Relaxed crystal structures

Pt2Se3 (C2/m), relaxed in r2SCAN:
{"group": "C2/m", "cell": {"a": 13.852, "b": 3.62, "c": 10.423, "beta": 121.44}, "sites": [["Pt", "2a", 0, 0, 0], ["Pt", "2c", 0, 0, 0.5], ["Pt", "4i", 0.248, 0, 0.1521], ["Se", "4i", 0.1366, 0, 0.8628], ["Se", "4i", 0.3793, 0, 0.8157], ["Se", "4i", 0.363, 0, 0.4363]]}

AgPt2Se3 (P-3m1), relaxed in r2SCAN:
{"group": "P-3m1", "cell": {"a": 7.42, "c": 5.248}, "sites": [["Ag", "2d", "1/3", "2/3", 0.3497], ["Pt", "1a", 0, 0, 0], ["Pt", "3e", 0.5, 0, 0], ["Se", "6i", 0.1729, 0.8271, 0.7605]]}

PtGaSe (Pca21), relaxed in r2SCAN:
{"group": "Pca2_1", "cell": {"a": 6.213, "b": 5.96, "c": 6.113}, "sites": [["Pt", "4a", -0.0004, 0.248, 0], ["Ga", "4a", 0.1339, 0.6322, 0.1232], ["Se", "4a", 0.1195, 0.1418, 0.3814]]}

KPt2Se3 (P-3m1), relaxed in r2SCAN:
{"group": "P-3m1", "cell": {"a": 7.431, "c": 6.561}, "sites": [["K", "2d", "1/3", "2/3", 0.3895], ["Pt", "1a", 0, 0, 0], ["Pt", "3e", 0.5, 0, 0], ["Se", "6i", 0.1704, 0.8296, 0.8104]]}
